Relaxed structures: I41/amd YPO4(100) on I4/mmm Ba2ZrO4(110)

2 cells of YPO4(100) on 2 of Ba2ZrO4(110), with [001] along [1-10]; the film is strained by −1.8% and −2.1% in the plane and +1.1% along its normal. The learned potential PET-MAD placed the film on the substrate, for up to three pairs of terminations. DFT then relaxed up to 6 Å on each side of the interface, with the rest of the substrate held and the rest of the film rigid, and the same atoms of each slab alone.

The interface (28 Ba, 152 O, 24 P, 24 Y and 14 Zr atoms), relaxed in r2SCAN+rVV10:
242
Lattice="5.9137 0 0 0 13.4309 0 0 0 53.76" pbc="T T F"
O 3.986 0.004 6.503
O 1.029 6.72 6.503
Zr 5.638 0.001 7.544
O 0.184 2.02 7.535
O 3.141 4.7 7.524
Zr 2.681 6.717 7.544
O 3.141 8.736 7.535
O 0.185 11.415 7.524
Ba 2.83 2.055 7.582
Ba 5.787 4.666 7.579
Ba 5.787 8.771 7.582
Ba 2.83 11.381 7.579
O 1.611 0 8.924
O 4.568 6.716 8.924
O 1.638 6.713 9.22
O 4.595 13.429 9.22
Zr 2.928 0 10.496
Ba 0.01 1.976 10.54
O 2.961 2.127 10.488
O 5.911 4.588 10.488
Ba 2.972 4.741 10.542
Zr 5.885 6.715 10.496
Ba 2.967 8.691 10.54
O 0.004 8.842 10.488
O 2.954 11.304 10.488
Ba 0.015 11.457 10.542
O 1.478 0 12.005
O 4.435 0 12.005
O 1.478 6.715 12.005
O 4.435 6.715 12.005
Zr 0 0 13.483
Ba 2.957 1.982 13.483
O 0 2.119 13.483
O 2.957 4.597 13.483
Ba 0 4.733 13.483
Zr 2.957 6.715 13.483
Ba 0 8.698 13.483
O 2.957 8.834 13.483
O 0 11.312 13.483
Ba 2.957 11.448 13.483
O 1.478 0 14.962
O 4.435 0 14.962
O 1.478 6.715 14.962
O 4.435 6.715 14.962
Zr 2.957 0 16.44
Ba 0 1.982 16.44
O 2.957 2.119 16.44
O 0 4.597 16.44
Ba 2.957 4.733 16.44
Zr 0 6.715 16.44
Ba 2.957 8.698 16.44
O 0 8.834 16.44
O 2.957 11.312 16.44
Ba 0 11.448 16.44
O 1.478 0 17.919
O 4.435 0 17.919
O 1.478 6.715 17.919
O 4.435 6.715 17.919
Zr 0 0 19.397
Ba 2.957 1.982 19.397
O 0 2.119 19.397
O 2.957 4.597 19.397
Ba 0 4.733 19.397
Zr 2.957 6.715 19.397
Ba 0 8.698 19.397
O 2.957 8.834 19.397
O 0 11.312 19.397
Ba 2.957 11.448 19.397
O 1.478 0 20.875
O 4.435 0 20.875
O 1.478 6.715 20.875
O 4.435 6.715 20.875
Ba 0.001 1.989 22.34
Ba 2.957 4.712 22.329
Zr 5.911 6.714 22.348
Ba 2.958 8.718 22.327
Ba 0.002 11.441 22.34
Zr 2.963 0 22.367
O 2.975 2.105 22.357
O 5.904 4.602 22.363
O 5.895 8.826 22.368
O 2.972 11.325 22.355
O 1.36 -0.001 23.717
O 1.581 6.719 23.712
O 4.62 6.704 24.003
O 4.276 13.429 24.014
O 2.98 4.645 25.038
O 3.009 8.781 25.034
O 0.007 2.079 25.125
O 0.006 11.35 25.125
Zr 2.868 6.714 25.238
Ba 3.039 2.05 25.328
Ba 5.864 4.695 25.253
Ba 5.85 8.732 25.25
Ba 3.04 11.379 25.327
Zr 0.105 13.43 25.264
O 1.327 6.72 26.557
O 1.659 13.429 26.552
O 4.33 13.428 27.339
O 4.095 6.714 27.364
O 4.527 3.409 27.502
O 4.527 10.018 27.503
O 2.541 2.197 28.476
O 2.541 11.229 28.477
P 3.513 3.386 28.637
O 2.502 4.541 28.635
Y 1.967 6.714 28.591
O 2.503 8.885 28.637
P 3.514 10.041 28.638
Y 2.08 13.429 28.599
O 5.878 5.502 28.726
P 4.931 6.713 28.65
O 5.876 7.924 28.73
P 5.049 13.428 28.686
O 0.079 1.201 28.81
Y 0.507 3.342 28.837
Y 0.507 10.084 28.837
O 0.079 12.225 28.809
O 3.965 6.711 29.844
O 4.021 13.428 29.831
O 4.341 3.328 29.935
O 4.342 10.098 29.936
O 1.044 3.343 30.978
O 1.456 6.711 30.954
O 1.044 10.078 30.978
O 1.496 13.426 30.964
O 5.482 1.189 32.143
Y 3.463 6.711 32.132
O 5.482 12.232 32.142
Y 3.48 13.426 32.148
O 2.927 2.156 32.204
P 1.973 3.35 32.199
Y 4.922 3.352 32.191
O 2.923 4.546 32.194
O 5.468 5.515 32.155
P 0.521 6.71 32.162
O 5.468 7.905 32.156
O 2.923 8.875 32.194
P 1.973 10.071 32.199
Y 4.922 10.07 32.192
O 2.927 11.265 32.205
P 0.538 13.426 32.153
O 1.024 3.353 33.393
O 1.438 6.71 33.393
O 1.024 10.068 33.393
O 1.438 13.425 33.393
O 4.395 3.352 34.432
O 3.98 6.71 34.432
O 4.395 10.068 34.432
O 3.98 13.426 34.432
O 5.866 1.189 35.649
O 2.509 2.159 35.648
Y 0.499 3.353 35.647
P 3.466 3.353 35.647
O 2.508 4.546 35.645
O 5.868 5.516 35.645
Y 1.963 6.711 35.647
P 4.91 6.71 35.647
O 5.866 7.905 35.649
O 2.509 8.875 35.648
Y 0.499 10.068 35.647
P 3.466 10.069 35.647
O 2.508 11.262 35.645
O 5.868 12.232 35.645
Y 1.963 13.426 35.647
P 4.91 13.425 35.647
O 4.395 3.352 36.862
O 3.981 6.71 36.862
O 4.395 10.068 36.862
O 3.981 13.426 36.862
O 1.024 3.353 37.901
O 1.438 6.71 37.901
O 1.024 10.068 37.901
O 1.438 13.426 37.901
O 5.465 1.189 39.114
O 2.911 2.159 39.114
P 1.953 3.352 39.116
Y 4.92 3.353 39.116
O 2.909 4.547 39.118
O 5.466 5.517 39.117
P 0.509 6.711 39.116
Y 3.456 6.71 39.115
O 5.465 7.904 39.114
O 2.911 8.874 39.114
P 1.953 10.068 39.116
Y 4.92 10.068 39.116
O 2.909 11.263 39.118
O 5.466 12.233 39.117
P 0.509 13.426 39.116
Y 3.456 13.426 39.115
O 1.024 3.353 40.331
O 1.438 6.71 40.331
O 1.024 10.068 40.331
O 1.438 13.425 40.331
O 4.395 3.352 41.37
O 3.98 6.71 41.37
O 4.395 10.068 41.37
O 3.98 13.426 41.37
O 5.858 1.191 42.586
O 2.516 2.158 42.586
Y 0.514 3.353 42.594
P 3.47 3.353 42.586
O 2.515 4.549 42.583
O 5.86 5.515 42.584
Y 1.947 6.711 42.594
P 4.904 6.71 42.587
O 5.858 7.907 42.586
O 2.516 8.873 42.586
Y 0.514 10.069 42.594
P 3.47 10.069 42.586
O 2.515 11.264 42.583
O 5.86 12.23 42.584
Y 1.947 13.427 42.594
P 4.904 13.426 42.587
O 4.408 3.356 43.798
O 3.965 6.707 43.798
O 4.408 10.071 43.798
O 3.965 13.423 43.798
O 1.104 3.355 44.833
O 1.358 6.709 44.833
O 1.104 10.07 44.833
O 1.358 13.424 44.833
Y 4.992 3.353 45.998
Y 3.381 6.71 45.999
Y 4.992 10.069 45.998
Y 3.381 13.426 45.999
O 5.409 1.171 46.145
O 2.966 2.177 46.146
P 1.96 3.353 46.135
O 5.408 5.534 46.149
P 0.499 6.71 46.132
O 5.409 7.887 46.145
O 2.966 8.892 46.146
P 1.96 10.068 46.135
O 5.408 12.25 46.149
P 0.499 13.426 46.132
O 2.965 4.529 46.15
O 2.965 11.245 46.15
O 0.968 3.35 47.265
O 1.49 6.712 47.263
O 0.968 10.066 47.265
O 1.49 13.427 47.263

The strained slab of I41/amd YPO4(100) alone (96 O, 24 P and 24 Y atoms), relaxed in r2SCAN+rVV10:
144
Lattice="5.9137 0 0 0 13.4309 0 0 0 33.6" pbc="T T F"
O 4.453 3.352 6.918
O 3.932 6.707 6.918
O 4.453 10.067 6.918
O 3.932 13.423 6.918
O 0.017 1.169 8.03
O 2.454 2.174 8.03
P 3.46 3.351 8.048
O 2.454 4.527 8.032
O 0.017 5.532 8.032
P 4.925 6.708 8.048
O 0.017 7.885 8.03
O 2.454 8.89 8.03
P 3.46 10.066 8.048
O 2.454 11.243 8.032
O 0.017 12.248 8.032
P 4.925 13.424 8.048
Y 0.43 3.351 8.179
Y 2.041 6.709 8.18
Y 0.43 10.066 8.18
Y 2.041 13.424 8.18
O 4.318 3.35 9.348
O 4.067 6.709 9.349
O 4.318 10.065 9.349
O 4.067 13.425 9.349
O 1.011 3.35 10.381
O 1.461 6.709 10.381
O 1.011 10.065 10.381
O 1.461 13.424 10.381
O 5.477 1.19 11.594
O 2.909 2.153 11.593
P 1.953 3.35 11.594
Y 4.908 3.35 11.59
O 2.908 4.548 11.592
O 5.477 5.511 11.593
P 0.519 6.708 11.595
Y 3.478 6.708 11.59
O 5.477 7.905 11.594
O 2.909 8.868 11.593
P 1.953 10.066 11.594
Y 4.908 10.066 11.59
O 2.908 11.263 11.592
O 5.477 12.226 11.593
P 0.519 13.424 11.595
Y 3.478 13.423 11.59
O 1.029 3.35 12.811
O 1.443 6.707 12.811
O 1.029 10.066 12.811
O 1.443 13.423 12.811
O 4.4 3.35 13.85
O 3.985 6.708 13.85
O 4.4 10.065 13.85
O 3.985 13.423 13.85
O 5.871 1.187 15.067
O 2.514 2.157 15.066
Y 0.504 3.35 15.065
P 3.471 3.351 15.065
O 2.513 4.544 15.063
O 5.873 5.514 15.063
Y 1.968 6.708 15.065
P 4.915 6.707 15.065
O 5.871 7.902 15.067
O 2.514 8.873 15.066
Y 0.504 10.066 15.065
P 3.471 10.066 15.065
O 2.513 11.259 15.063
O 5.873 12.229 15.063
Y 1.968 13.424 15.065
P 4.915 13.423 15.065
O 4.4 3.35 16.28
O 3.986 6.708 16.28
O 4.4 10.065 16.28
O 3.986 13.423 16.28
O 1.028 3.35 17.319
O 1.443 6.708 17.319
O 1.028 10.066 17.319
O 1.443 13.423 17.319
O 5.47 1.186 18.532
O 2.916 2.156 18.532
P 1.958 3.35 18.534
Y 4.925 3.351 18.534
O 2.914 4.545 18.536
O 5.47 5.515 18.535
P 0.514 6.709 18.534
Y 3.461 6.708 18.533
O 5.47 7.902 18.532
O 2.916 8.872 18.532
P 1.958 10.065 18.534
Y 4.925 10.066 18.534
O 2.914 11.26 18.536
O 5.47 12.23 18.535
P 0.514 13.424 18.534
Y 3.461 13.423 18.533
O 1.029 3.35 19.749
O 1.443 6.707 19.749
O 1.029 10.066 19.749
O 1.443 13.423 19.749
O 4.4 3.35 20.788
O 3.985 6.708 20.788
O 4.4 10.065 20.788
O 3.985 13.423 20.788
O 5.863 1.189 22.004
O 2.521 2.155 22.003
Y 0.519 3.351 22.012
P 3.475 3.351 22.004
O 2.52 4.546 22.001
O 5.864 5.512 22.002
Y 1.952 6.709 22.012
P 4.909 6.708 22.005
O 5.863 7.904 22.004
O 2.521 8.871 22.003
Y 0.519 10.066 22.012
P 3.475 10.066 22.004
O 2.52 11.261 22.001
O 5.864 12.228 22.002
Y 1.952 13.424 22.012
P 4.909 13.423 22.005
O 4.413 3.353 23.216
O 3.97 6.705 23.216
O 4.413 10.069 23.216
O 3.97 13.421 23.216
O 1.109 3.352 24.251
O 1.363 6.706 24.251
O 1.109 10.068 24.251
O 1.363 13.422 24.251
Y 4.997 3.351 25.415
Y 3.385 6.708 25.417
Y 4.997 10.066 25.415
Y 3.385 13.423 25.417
O 5.413 1.169 25.564
O 2.971 2.175 25.564
P 1.965 3.35 25.552
O 2.969 4.527 25.568
O 5.413 5.532 25.567
P 0.504 6.708 25.55
O 5.413 7.884 25.564
O 2.971 8.89 25.564
P 1.965 10.066 25.552
O 2.969 11.242 25.568
O 5.413 12.247 25.567
P 0.504 13.423 25.55
O 0.973 3.348 26.683
O 1.495 6.71 26.681
O 0.973 10.063 26.683
O 1.495 13.425 26.681
